Relaxed structures: R-3c IrF3(10-14) on P4mm BaTiO3(110)

2 cells of IrF3(10-14) on 3 of BaTiO3(110), with [20-2-1] along [1-11]; the film is strained by +0.8% and −4.5% in the plane and +0.7% along its normal. The learned potential PET-MAD placed the film on the substrate, for up to three pairs of terminations. DFT then relaxed up to 6 Å on each side of the interface, with the rest of the substrate held and the rest of the film rigid, and the same atoms of each slab alone.

The interface (21 Ba, 84 F, 28 Ir, 63 O and 21 Ti atoms), relaxed in r2SCAN+rVV10:
217
Lattice="4.0379 5.6231 0 -8.0758 5.6231 0 0 0 51.84" pbc="T T F"
O -6.103 7.019 6.642
O -2.065 7.019 6.642
O 1.973 7.019 6.642
Ba -4.04 5.618 7.663
Ba -0.002 5.618 7.663
Ba -4.04 11.241 7.663
O -4.111 2.929 7.825
O -0.074 2.929 7.825
O -4.111 8.552 7.825
Ti -1.979 2.592 7.906
Ti -6.017 8.215 7.906
Ti -1.979 8.215 7.906
O -6.12 4.353 9.149
O -2.082 4.353 9.149
O 1.956 4.353 9.149
O -2.053 1.456 9.312
O -6.091 7.079 9.312
O -2.053 7.079 9.312
Ti -5.972 5.542 10.618
Ti -1.935 5.542 10.618
Ti 2.103 5.542 10.618
O -4.129 5.612 10.616
O -0.091 5.612 10.616
O 3.947 5.612 10.616
Ba 0.016 2.79 10.662
Ba -4.022 8.413 10.662
Ba 0.016 8.413 10.662
O -2.063 4.217 12.044
O 1.974 4.217 12.044
O -6.101 7.029 12.044
O -2.063 7.029 12.044
O 1.974 7.029 12.044
O -2.063 9.841 12.044
Ti -1.951 2.812 13.45
O -0.085 2.812 13.45
Ba -8.063 5.623 13.45
Ba -4.025 5.623 13.45
Ba 0.013 5.623 13.45
Ti -5.989 8.435 13.45
O -4.123 8.435 13.45
Ti -1.951 8.435 13.45
O -0.085 8.435 13.45
O -2.063 4.217 14.856
O 1.974 4.217 14.856
O -6.101 7.029 14.856
O -2.063 7.029 14.856
O 1.974 7.029 14.856
O -2.063 9.841 14.856
Ba -4.025 2.812 16.262
Ba 0.013 2.812 16.262
Ti -5.989 5.623 16.262
O -4.123 5.623 16.262
Ti -1.951 5.623 16.262
O -0.085 5.623 16.262
Ti 2.087 5.623 16.262
O 3.953 5.623 16.262
Ba -4.025 8.435 16.262
O -2.063 4.217 17.667
O 1.974 4.217 17.667
O -6.101 7.029 17.667
O -2.063 7.029 17.667
O 1.974 7.029 17.667
O -2.063 9.841 17.667
Ti -1.951 2.812 19.073
O -0.085 2.812 19.073
Ba -8.063 5.623 19.073
Ba -4.025 5.623 19.073
Ba 0.013 5.623 19.073
Ti -5.989 8.435 19.073
O -4.123 8.435 19.073
Ti -1.951 8.435 19.073
O -0.085 8.435 19.073
O -2.07 4.22 20.488
O 1.978 4.217 20.499
O -6.105 7.044 20.484
O 1.975 7.034 20.459
O -2.075 7.059 20.498
O -2.067 9.862 20.472
Ba 0.015 2.828 21.845
Ba -4.028 2.819 21.872
Ti -5.974 5.611 21.857
O -4.144 5.633 21.875
Ti -1.961 5.649 21.927
O -0.118 5.646 21.9
Ti 2.12 5.592 21.894
O 3.954 5.633 21.888
Ba -4.027 8.431 21.87
O -2.052 1.458 23.225
O -6.088 4.248 23.252
O -2.096 4.253 23.323
O -6.098 7.006 23.325
O 1.943 4.353 23.362
O -2.128 6.957 23.376
Ti -1.895 2.76 24.534
O -4.13 8.591 24.483
O -0.064 2.799 24.559
Ti -5.986 8.33 24.623
O -0.152 8.428 24.617
Ti -2.04 8.567 24.616
Ba 0.003 5.709 24.702
Ba -0.017 0.017 24.884
Ba -4.05 5.538 24.89
O -2.147 1.517 25.927
O -2.116 9.668 26.03
F -1.784 4.338 26.102
O -5.698 7.373 26.098
F 1.14 4.212 26.608
F -2.872 7.079 26.565
F -7.67 6.005 27.277
F -0.275 6.413 27.516
Ir -4.555 7.34 27.718
F -4.353 9.316 27.728
Ir -0.527 4.418 27.754
F -4.736 5.352 27.814
Ir 1.549 7.272 27.779
Ir -2.53 10.14 27.878
F -0.703 2.476 27.963
F -1.404 8.591 28.613
F -2.262 4.771 28.721
F -6.264 7.643 28.729
F 2.324 5.781 28.84
F 0.433 4.378 29.515
F -3.511 7.219 29.496
F -2.92 2.325 29.663
F -6.969 5.24 29.74
F -0.862 6.483 30.436
Ir 1.369 2.858 30.486
F -4.465 4.816 30.498
Ir -2.671 5.666 30.476
Ir 3.364 5.676 30.531
Ir -0.632 8.456 30.477
F -4.913 9.325 30.478
F -0.432 2.018 30.557
F -1.746 4.129 31.385
F 1.584 6.016 31.386
F -5.76 6.96 31.378
F -2.405 8.845 31.368
F -3.786 2.744 32.286
F 0.946 3.646 32.292
F -7.824 5.556 32.286
F -3.092 6.457 32.292
F -1.053 2.044 33.175
Ir -0.826 4.012 33.166
F -5.09 4.856 33.175
F -0.601 5.979 33.161
Ir -4.864 6.823 33.166
Ir 1.191 6.824 33.166
F -4.639 8.791 33.161
Ir -2.847 9.636 33.166
F -2.595 4.37 34.045
F 2.126 5.283 34.046
F -6.633 7.182 34.045
F -1.912 8.095 34.046
F 0.073 3.901 34.956
F -3.964 6.713 34.956
F 0.768 7.615 34.961
F -3.27 10.426 34.961
F -0.779 1.514 35.831
Ir 1.013 2.358 35.836
F -4.817 4.325 35.831
Ir -3.025 5.17 35.836
Ir 3.034 5.169 35.836
F -1.231 6.013 35.844
Ir -1.004 7.981 35.836
F -5.269 8.825 35.844
F -2.09 3.629 36.716
F 1.264 5.528 36.715
F -6.128 6.44 36.716
F -2.774 8.339 36.715
F 0.589 3.149 37.631
F -3.449 5.96 37.631
F -0.105 7.87 37.626
F -4.143 10.682 37.626
F -1.409 1.547 38.514
Ir -1.183 3.515 38.505
F -5.447 4.359 38.514
F -0.958 5.482 38.5
Ir -5.221 6.327 38.505
Ir 0.834 6.327 38.505
F -4.996 8.294 38.5
Ir -3.204 9.139 38.505
F -2.952 3.873 39.385
F 1.769 4.786 39.386
F -6.99 6.685 39.385
F -2.269 7.598 39.386
F -0.284 3.375 40.297
F -4.322 6.187 40.297
F 0.381 7.106 40.302
F -3.657 9.917 40.302
F -1.152 1.007 41.203
Ir 0.651 1.841 41.202
F -5.19 3.819 41.203
Ir -3.387 4.652 41.202
Ir 2.657 4.662 41.2
F -1.593 5.5 41.222
Ir -1.381 7.473 41.2
F -5.631 8.311 41.222
F -2.427 3.11 42.098
F 0.88 5.05 42.095
F -6.465 5.921 42.098
F -3.158 7.862 42.095
F 0.164 2.644 42.965
F -3.874 5.455 42.965
F -0.44 7.313 42.954
F -4.478 10.125 42.954
Ir -1.651 2.871 43.92
Ir -5.689 5.682 43.92
Ir 0.363 5.68 43.92
Ir -3.675 8.492 43.92
F -1.456 4.874 43.994
F 2.197 6.513 44.031
F -5.494 7.686 43.994
F -1.841 9.325 44.031
F -3.106 2.924 45.148
F -7.144 5.735 45.148
F 0.851 4.329 45.169
F -3.187 7.141 45.169

The strained slab of R-3c IrF3(10-14) alone (84 F and 28 Ir atoms), relaxed in r2SCAN+rVV10:
112
Lattice="4.0379 5.6231 0 -8.0758 5.6231 0 0 0 32" pbc="T T F"
F -3.031 3.112 6.669
F 1.033 4.47 6.708
F -7.069 5.924 6.67
F -3.005 7.283 6.709
Ir -2.466 1.828 7.945
F -0.639 2.621 7.901
Ir -6.504 4.64 7.945
Ir -0.403 4.606 7.944
F -4.677 5.433 7.901
F -0.232 6.59 7.888
Ir -4.441 7.418 7.944
F -4.27 9.402 7.889
F -2.226 4.837 8.899
F 2.385 5.815 8.914
F -6.264 7.649 8.899
F -1.652 8.626 8.914
F -2.939 2.381 9.788
F 0.29 4.366 9.782
F -6.977 5.193 9.789
F -3.748 7.179 9.782
F -0.476 1.998 10.639
Ir 1.316 2.846 10.639
F -4.514 4.809 10.639
Ir 3.353 5.645 10.641
Ir -2.722 5.658 10.639
F -0.916 6.489 10.644
Ir -0.685 8.457 10.641
F -4.954 9.3 10.643
F -1.782 4.132 11.541
F 1.596 6.01 11.538
F -5.82 6.943 11.541
F -2.442 8.822 11.538
F -3.834 2.722 12.45
F 0.898 3.624 12.455
F -7.872 5.534 12.45
F -3.14 6.435 12.455
F -1.101 2.022 13.338
Ir -0.874 3.99 13.33
F -5.139 4.834 13.338
F -0.649 5.957 13.325
Ir -4.912 6.801 13.33
Ir 1.143 6.802 13.33
F -4.687 8.769 13.325
Ir -2.895 9.614 13.33
F -2.643 4.348 14.209
F 2.078 5.261 14.21
F -6.681 7.16 14.209
F -1.96 8.073 14.21
F 0.025 3.879 15.12
F -4.013 6.691 15.12
F 0.72 7.593 15.125
F -3.318 10.404 15.125
F -0.828 1.492 15.994
Ir 0.964 2.336 15.999
F -4.866 4.303 15.994
Ir -3.074 5.148 15.999
Ir 2.986 5.147 16
F -1.279 5.991 16.008
Ir -1.052 7.959 16
F -5.317 8.803 16.008
F -2.138 3.607 16.88
F 1.216 5.506 16.879
F -6.176 6.418 16.88
F -2.822 8.317 16.879
F 0.541 3.127 17.794
F -3.497 5.939 17.794
F -0.153 7.848 17.789
F -4.191 10.66 17.789
F -1.458 1.525 18.677
Ir -1.231 3.493 18.669
F -5.495 4.337 18.677
F -1.006 5.46 18.664
Ir -5.269 6.304 18.669
Ir 0.786 6.305 18.669
F -5.044 8.272 18.664
Ir -3.252 9.117 18.669
F -3 3.851 19.548
F 1.721 4.764 19.549
F -7.038 6.663 19.548
F -2.317 7.576 19.549
F -0.332 3.353 20.46
F -4.37 6.165 20.46
F 0.333 7.084 20.466
F -3.705 9.895 20.466
F -1.201 0.985 21.367
Ir 0.603 1.819 21.366
F -5.239 3.797 21.367
Ir -3.435 4.63 21.366
Ir 2.609 4.64 21.363
F -1.641 5.478 21.386
Ir -1.429 7.451 21.363
F -5.679 8.289 21.386
F -2.475 3.088 22.262
F 0.831 5.028 22.259
F -6.513 5.899 22.262
F -3.206 7.84 22.259
F 0.116 2.622 23.128
F -3.922 5.433 23.128
F -0.488 7.291 23.117
F -4.526 10.103 23.117
Ir -1.699 2.849 24.084
Ir -5.737 5.66 24.084
Ir 0.315 5.658 24.084
Ir -3.723 8.47 24.084
F -1.504 4.852 24.158
F 2.149 6.491 24.194
F -5.542 7.664 24.158
F -1.889 9.303 24.194
F -3.154 2.901 25.311
F 0.803 4.307 25.333
F -7.192 5.713 25.311
F -3.235 7.119 25.333

The interface (21 Ba, 84 F, 28 Ir, 63 O and 21 Ti atoms), relaxed in r2SCAN+rVV10:
217
Lattice="4.0379 5.6231 0 -8.0758 5.6231 0 0 0 51.84" pbc="T T F"
O -6.103 7.019 6.501
O -2.065 7.019 6.501
O 1.973 7.019 6.501
Ba -4.04 5.618 7.522
Ba -0.002 5.618 7.522
Ba -4.04 11.241 7.522
O -4.111 2.929 7.683
O -0.074 2.929 7.683
O -4.111 8.552 7.683
Ti -1.979 2.592 7.765
Ti -6.017 8.215 7.765
Ti -1.979 8.215 7.765
O -6.12 4.353 9.007
O -2.082 4.353 9.007
O 1.956 4.353 9.007
O -2.053 1.456 9.171
O -6.091 7.079 9.171
O -2.053 7.079 9.171
Ba 0.016 2.79 10.521
Ti -5.972 5.542 10.477
Ti -1.935 5.542 10.477
Ti 2.103 5.542 10.477
O -4.129 5.612 10.475
O -0.091 5.612 10.475
O 3.947 5.612 10.475
Ba -4.022 8.413 10.521
Ba 0.016 8.413 10.521
O -2.063 4.217 11.903
O 1.974 4.217 11.903
O -6.101 7.029 11.903
O -2.063 7.029 11.903
O 1.974 7.029 11.903
O -2.063 9.841 11.903
Ti -1.951 2.812 13.309
O -0.085 2.812 13.309
Ba -8.063 5.623 13.309
Ba -4.025 5.623 13.309
Ba 0.013 5.623 13.309
Ti -5.989 8.435 13.309
O -4.123 8.435 13.309
Ti -1.951 8.435 13.309
O -0.085 8.435 13.309
O -2.063 4.217 14.715
O 1.974 4.217 14.715
O -6.101 7.029 14.715
O -2.063 7.029 14.715
O 1.974 7.029 14.715
O -2.063 9.841 14.715
Ba -4.025 2.812 16.12
Ba 0.013 2.812 16.12
Ti -5.989 5.623 16.12
O -4.123 5.623 16.12
Ti -1.951 5.623 16.12
O -0.085 5.623 16.12
Ti 2.087 5.623 16.12
O 3.953 5.623 16.12
Ba -4.025 8.435 16.12
O -2.063 4.217 17.526
O 1.974 4.217 17.526
O -6.101 7.029 17.526
O -2.063 7.029 17.526
O 1.974 7.029 17.526
O -2.063 9.841 17.526
Ti -1.951 2.812 18.932
O -0.085 2.812 18.932
Ba -8.063 5.623 18.932
Ba -4.025 5.623 18.932
Ba 0.013 5.623 18.932
Ti -5.989 8.435 18.932
O -4.123 8.435 18.932
Ti -1.951 8.435 18.932
O -0.085 8.435 18.932
O 1.971 4.239 20.33
O -2.063 7.034 20.318
O 1.971 7.044 20.343
O -2.07 9.843 20.346
O -2.059 4.217 20.357
O -6.112 7.06 20.357
Ba -4.023 2.828 21.703
Ba 0.011 2.808 21.729
O -0.083 5.633 21.746
Ti 2.102 5.611 21.715
O 3.933 5.633 21.734
Ba -4.028 8.442 21.73
Ti -5.999 5.649 21.786
O -4.155 5.646 21.759
Ti -1.917 5.592 21.752
O 1.988 4.248 23.111
O -2.052 7.082 23.084
O -2.094 4.353 23.221
O -6.166 6.957 23.234
O 1.978 7.006 23.184
O -2.096 9.877 23.181
O -0.091 2.968 24.342
Ti -1.895 8.383 24.393
O -0.063 8.423 24.418
Ti -1.948 2.707 24.481
Ti 1.999 2.944 24.475
O -4.189 8.428 24.476
Ba -4.034 5.709 24.561
Ba -0.016 5.64 24.742
Ba -4.05 11.161 24.748
O -2.145 7.139 25.785
O 1.922 4.045 25.889
O -1.659 1.751 25.957
F -5.821 4.339 25.961
F -6.91 7.08 26.424
F -2.897 4.212 26.467
F 0.407 6.005 27.136
F -4.313 6.414 27.374
Ir -0.516 1.718 27.577
F -0.314 3.693 27.587
Ir -4.564 4.419 27.613
Ir -2.489 7.273 27.638
Ir 1.51 4.517 27.737
F 3.341 5.352 27.672
F -0.702 8.1 27.822
F -5.441 8.591 28.473
F -2.226 2.02 28.587
F -6.299 4.772 28.58
F -1.711 5.781 28.698
F 0.528 1.597 29.355
F -3.604 4.379 29.374
F -2.919 7.95 29.521
F 1.108 5.241 29.599
Ir -2.668 2.859 30.345
F -0.874 3.702 30.337
Ir -6.708 5.667 30.335
F -4.899 6.484 30.294
Ir -4.668 8.457 30.336
Ir -0.673 5.676 30.389
F -0.431 7.642 30.416
F -4.464 10.44 30.357
F -1.72 1.339 31.237
F 1.634 3.223 31.227
F -5.783 4.13 31.244
F -2.453 6.016 31.245
F 0.253 5.557 32.146
F -3.785 8.368 32.146
F -3.09 3.647 32.151
F -7.128 6.459 32.151
Ir -0.824 1.202 33.026
F -0.6 3.169 33.02
Ir -4.862 4.013 33.026
Ir 1.192 4.014 33.025
F 2.987 4.857 33.034
F -4.638 5.981 33.02
Ir -2.845 6.825 33.025
F -1.051 7.668 33.034
F -1.91 5.284 33.906
F 1.444 7.183 33.905
F -5.948 8.096 33.906
F -2.594 9.995 33.905
F 0.075 1.091 34.815
F -3.963 3.903 34.815
F 0.769 4.804 34.821
F -3.269 7.616 34.821
Ir -3.024 2.36 35.695
F -1.23 3.203 35.703
Ir -7.062 5.171 35.695
Ir -1.003 5.17 35.695
F -5.268 6.014 35.703
F -0.778 7.138 35.69
Ir -5.041 7.982 35.695
F -4.816 9.95 35.69
F 1.266 2.717 36.574
F -2.772 5.529 36.574
F 1.949 6.441 36.575
F -2.089 9.253 36.575
F -3.447 3.15 37.49
F -0.103 5.06 37.485
F -7.485 5.962 37.49
F -4.141 7.871 37.485
F -0.957 2.672 38.359
Ir 0.836 3.517 38.365
F 2.63 4.36 38.373
F -4.995 5.484 38.359
Ir -3.202 6.328 38.365
Ir 2.857 6.328 38.365
F -1.408 7.171 38.373
Ir -1.181 9.139 38.365
F -2.267 4.787 39.245
F 1.087 6.686 39.244
F -6.305 7.599 39.245
F -2.95 9.498 39.244
F -0.269 0.594 40.149
F -4.307 3.406 40.149
F 0.379 4.292 40.163
F -3.659 7.103 40.163
Ir 0.642 7.476 41.047
Ir -3.396 10.287 41.047
F -1.597 2.689 41.065
Ir -1.391 4.668 41.06
F -5.635 5.501 41.065
F -1.165 6.645 41.052
Ir -5.428 7.48 41.06
F -5.203 9.457 41.052
F 0.898 2.228 41.976
F -3.14 5.04 41.976
F 1.479 5.918 41.998
F -2.559 8.729 41.998
F -3.789 2.735 42.794
F -7.827 5.546 42.794
F -0.59 4.56 42.903
F -4.628 7.372 42.903
Ir 0.459 3.09 43.737
Ir -3.579 5.902 43.737
F -1.361 2.238 43.788
F 2.297 3.909 43.832
F -5.399 5.049 43.788
Ir 2.519 5.875 43.763
F -1.741 6.72 43.832
Ir -1.519 8.686 43.763
F 0.887 5.896 44.751
F -3.151 8.708 44.751
F -0.42 0.343 45.312
F -4.458 3.155 45.312

The strained slab of R-3c IrF3(10-14) alone (84 F and 28 Ir atoms), relaxed in r2SCAN+rVV10:
112
Lattice="4.0379 5.6231 0 -8.0758 5.6231 0 0 0 32" pbc="T T F"
F 0.979 5.921 6.529
F -3.011 8.731 6.509
F 1.028 1.659 6.553
F -2.984 4.44 6.576
F -0.24 3.771 7.743
F 3.39 5.426 7.736
F -4.264 6.58 7.718
Ir -0.412 1.788 7.787
Ir -4.44 4.596 7.788
Ir 1.564 4.631 7.791
Ir -2.46 7.441 7.786
F -0.634 8.234 7.757
F -2.233 2.012 8.745
F -6.267 4.842 8.736
F -1.659 5.805 8.762
F -5.682 8.621 8.752
F 0.292 1.554 9.622
F -3.742 4.363 9.625
F 1.098 5.185 9.635
F -2.936 8.003 9.627
Ir -2.722 2.84 10.483
F -0.916 3.671 10.489
Ir -0.686 5.64 10.485
Ir -6.757 5.658 10.48
F -4.95 6.487 10.481
F -0.477 7.615 10.484
Ir -4.719 8.455 10.481
F -4.511 10.431 10.479
F -1.78 1.316 11.384
F 1.6 3.197 11.381
F -5.816 4.133 11.382
F -2.442 6.011 11.38
F -3.136 3.625 12.297
F 0.207 5.535 12.292
F -7.174 6.436 12.297
F -3.831 8.346 12.292
Ir -0.871 1.179 13.172
F -0.646 3.147 13.166
Ir -4.908 3.991 13.172
Ir 1.146 3.992 13.171
F 2.941 4.835 13.18
F -4.684 5.958 13.166
Ir -2.892 6.803 13.171
F -1.097 7.646 13.18
F -1.957 5.262 14.052
F 1.398 7.161 14.051
F -5.994 8.074 14.052
F -2.64 9.973 14.051
F 0.029 1.069 14.961
F -4.009 3.881 14.961
F 0.723 4.782 14.966
F -3.315 7.594 14.966
Ir -3.07 2.337 15.841
F -1.276 3.18 15.849
Ir -7.108 5.149 15.841
Ir -1.049 5.148 15.841
F -5.314 5.992 15.849
F -0.824 7.116 15.836
Ir -5.087 7.96 15.841
F -4.862 9.927 15.836
F 1.22 2.695 16.72
F -2.818 5.507 16.72
F 1.903 6.419 16.721
F -2.135 9.231 16.721
F -3.493 3.128 17.636
F -0.15 5.038 17.631
F -7.531 5.94 17.636
F -4.188 7.849 17.631
F -1.003 2.65 18.505
Ir 0.789 3.495 18.511
F 2.584 4.338 18.519
F -5.041 5.462 18.505
Ir -3.248 6.306 18.511
Ir 2.81 6.305 18.511
F -1.454 7.149 18.519
Ir -1.227 9.117 18.511
F -2.313 4.765 19.391
F 1.041 6.664 19.39
F -6.351 7.577 19.391
F -2.997 9.476 19.39
F -0.316 0.572 20.295
F -4.353 3.384 20.295
F 0.333 4.27 20.309
F -3.705 7.081 20.309
F -1.643 2.667 21.211
Ir -1.437 4.646 21.206
F -5.681 5.479 21.211
F -1.211 6.623 21.198
Ir -5.474 7.458 21.206
Ir 0.596 7.454 21.194
F -5.249 9.435 21.198
Ir -3.442 10.265 21.194
F 0.852 2.206 22.122
F -3.186 5.017 22.122
F 1.433 5.896 22.144
F -2.605 8.707 22.144
F -3.835 2.712 22.94
F -7.873 5.524 22.94
F -0.636 4.538 23.049
F -4.674 7.35 23.049
F -1.407 2.216 23.934
Ir 0.413 3.068 23.883
F -5.445 5.027 23.934
Ir -3.625 5.879 23.883
Ir 2.473 5.852 23.91
Ir -1.565 8.664 23.91
F 2.251 3.886 23.979
F -1.787 6.698 23.979
F 0.841 5.874 24.898
F -3.197 8.686 24.898
F 3.572 5.944 25.458
F -0.466 8.756 25.458

The interface (21 Ba, 84 F, 28 Ir, 63 O and 21 Ti atoms), relaxed in r2SCAN+rVV10:
217
Lattice="4.0379 5.6231 0 -8.0758 5.6231 0 0 0 53.76" pbc="T T F"
O -6.103 7.019 7.357
O -2.065 7.019 7.357
O 1.973 7.019 7.357
Ba -4.04 5.618 8.379
Ba -0.002 5.618 8.379
Ba -4.04 11.241 8.379
O -4.111 2.929 8.54
O -0.074 2.929 8.54
O -4.111 8.552 8.54
Ti -1.979 2.592 8.621
Ti -6.017 8.215 8.621
Ti -1.979 8.215 8.621
O -6.12 4.353 9.864
O -2.082 4.353 9.864
O 1.956 4.353 9.864
O -2.053 1.456 10.028
O -6.091 7.079 10.028
O -2.053 7.079 10.028
Ti -5.972 5.542 11.334
Ti -1.935 5.542 11.334
Ti 2.103 5.542 11.334
O -4.129 5.612 11.332
O -0.091 5.612 11.332
O 3.947 5.612 11.332
Ba 0.016 2.79 11.377
Ba -4.022 8.413 11.377
Ba 0.016 8.413 11.377
O -2.063 4.217 12.76
O 1.974 4.217 12.76
O -6.101 7.029 12.76
O -2.063 7.029 12.76
O 1.974 7.029 12.76
O -2.063 9.841 12.76
Ti -1.951 2.812 14.165
O -0.085 2.812 14.165
Ba -8.063 5.623 14.165
Ba -4.025 5.623 14.165
Ba 0.013 5.623 14.165
Ti -5.989 8.435 14.165
O -4.123 8.435 14.165
Ti -1.951 8.435 14.165
O -0.085 8.435 14.165
O -2.063 4.217 15.571
O 1.974 4.217 15.571
O -6.101 7.029 15.571
O -2.063 7.029 15.571
O 1.974 7.029 15.571
O -2.063 9.841 15.571
Ba -4.025 2.812 16.977
Ba 0.013 2.812 16.977
Ti -5.989 5.623 16.977
O -4.123 5.623 16.977
Ti -1.951 5.623 16.977
O -0.085 5.623 16.977
Ti 2.087 5.623 16.977
O 3.953 5.623 16.977
Ba -4.025 8.435 16.977
O -2.063 4.217 18.383
O 1.974 4.217 18.383
O -6.101 7.029 18.383
O -2.063 7.029 18.383
O 1.974 7.029 18.383
O -2.063 9.841 18.383
Ti -1.951 2.812 19.789
O -0.085 2.812 19.789
Ba -8.063 5.623 19.789
Ba -4.025 5.623 19.789
Ba 0.013 5.623 19.789
Ti -5.989 8.435 19.789
O -4.123 8.435 19.789
Ti -1.951 8.435 19.789
O -0.085 8.435 19.789
O -2.05 4.201 21.219
O 1.961 4.241 21.211
O -2.06 7.021 21.217
O 1.956 7.036 21.191
O -6.097 7.067 21.178
O -2.064 9.837 21.16
Ba 0.057 2.822 22.558
Ti -5.943 5.6 22.644
O -4.095 5.588 22.578
Ti -1.948 5.604 22.596
O -0.099 5.643 22.623
Ti 2.082 5.643 22.562
O 3.919 5.65 22.566
Ba -4.039 8.426 22.598
Ba -0.029 8.434 22.632
O -2.091 9.876 23.925
O -6.01 6.997 24.047
O 1.959 7.051 23.986
O -2.041 4.255 24.074
O 1.939 4.299 24.085
O -2.168 6.957 24.055
O -0.007 2.632 25.211
Ti -1.784 2.774 25.302
Ba -7.975 5.636 25.257
O -4.136 8.616 25.326
Ti 2.069 2.928 25.436
O -0.313 8.435 25.362
Ba -4.005 5.45 25.455
Ba 0.111 5.798 25.512
Ti -2.133 8.237 25.452
F -6.119 4.294 26.678
O -2.268 1.891 26.794
O 1.472 3.748 26.938
F -1.339 4.253 26.873
O -2.492 7.18 26.937
F -5.438 7.041 26.952
F 3.274 5.454 27.474
F -4.203 5.122 28.339
Ir 0.07 3.977 28.352
F 0.357 5.958 28.359
Ir -3.947 7.105 28.383
F -0.028 1.978 28.491
Ir 2.24 6.721 28.494
Ir -6.064 4.342 28.672
F -3.8 9.072 28.669
F -1.575 4.583 29.446
F -0.82 8.459 29.401
F -5.607 7.125 29.586
F 2.834 5.354 29.83
F -2.373 2.3 30.062
F -2.786 6.946 30.067
F 1 3.858 30.152
F -6.297 4.778 30.602
F -3.768 4.596 31.204
Ir -1.964 5.433 31.194
F -0.157 6.266 31.159
Ir 0.048 8.245 31.194
F 0.198 1.649 31.277
Ir -6.068 8.113 31.256
F -4.262 8.941 31.322
Ir -4.046 10.918 31.355
F -1.051 3.907 32.149
F 2.264 5.767 32.147
F -5.063 6.647 32.167
F -1.68 8.499 32.188
F -3.073 2.471 33.054
F 1.659 3.373 33.059
F -7.111 5.283 33.054
F -2.379 6.185 33.059
F -0.34 1.771 33.942
Ir -0.113 3.739 33.934
F -4.378 4.583 33.942
F 0.112 5.707 33.928
Ir -4.151 6.551 33.934
Ir 1.904 6.551 33.934
F -3.926 8.518 33.928
Ir -2.134 9.363 33.934
F -1.882 4.098 34.813
F 2.839 5.01 34.814
F -5.92 6.909 34.813
F -1.199 7.822 34.814
F 0.786 3.629 35.723
F -3.252 6.44 35.723
F 1.48 7.342 35.729
F -2.557 10.153 35.729
F -0.067 1.241 36.598
F -4.105 4.052 36.598
Ir -2.313 4.897 36.603
F -0.518 5.74 36.611
Ir -6.351 7.709 36.603
Ir -0.292 7.708 36.603
F -4.556 8.552 36.611
Ir -4.33 10.519 36.603
F -1.377 3.356 37.483
F 1.977 5.255 37.482
F -5.415 6.168 37.483
F -2.061 8.066 37.482
F 1.302 2.876 38.398
F -2.736 5.688 38.398
F 0.608 7.597 38.393
F -3.43 10.409 38.393
F -0.697 1.274 39.281
Ir -0.47 3.242 39.273
F -4.735 4.086 39.281
F -0.245 5.21 39.267
Ir -4.508 6.054 39.273
Ir 1.547 6.054 39.273
F -4.283 8.021 39.267
Ir -2.491 8.866 39.273
F -2.239 3.601 40.152
F 2.482 4.513 40.153
F -6.277 6.412 40.152
F -1.556 7.325 40.153
F 0.428 3.114 41.061
F -3.61 5.925 41.061
F 1.106 6.836 41.069
F -2.932 9.648 41.069
F -0.451 0.726 41.964
F -4.488 3.538 41.964
Ir -2.687 4.375 41.957
F -0.886 5.214 41.974
Ir -6.724 7.187 41.957
Ir -0.669 7.188 41.957
F -4.924 8.026 41.974
Ir -4.707 10 41.957
F -1.775 2.868 42.912
F 1.64 4.725 42.916
F -5.813 5.68 42.912
F -2.398 7.536 42.916
F 0.96 2.326 43.77
F -3.078 5.137 43.77
F 0.214 7.116 43.756
F -3.824 9.927 43.756
Ir -0.697 2.913 44.704
F -0.556 4.9 44.739
Ir -4.735 5.725 44.704
Ir 1.286 5.74 44.712
F -4.594 7.712 44.739
Ir -2.752 8.551 44.712
F -0.92 0.901 44.792
F -4.957 3.713 44.792
F 0.239 3.021 46.356
F -3.799 5.833 46.356
F 1.022 6.632 46.369
F -3.016 9.444 46.369
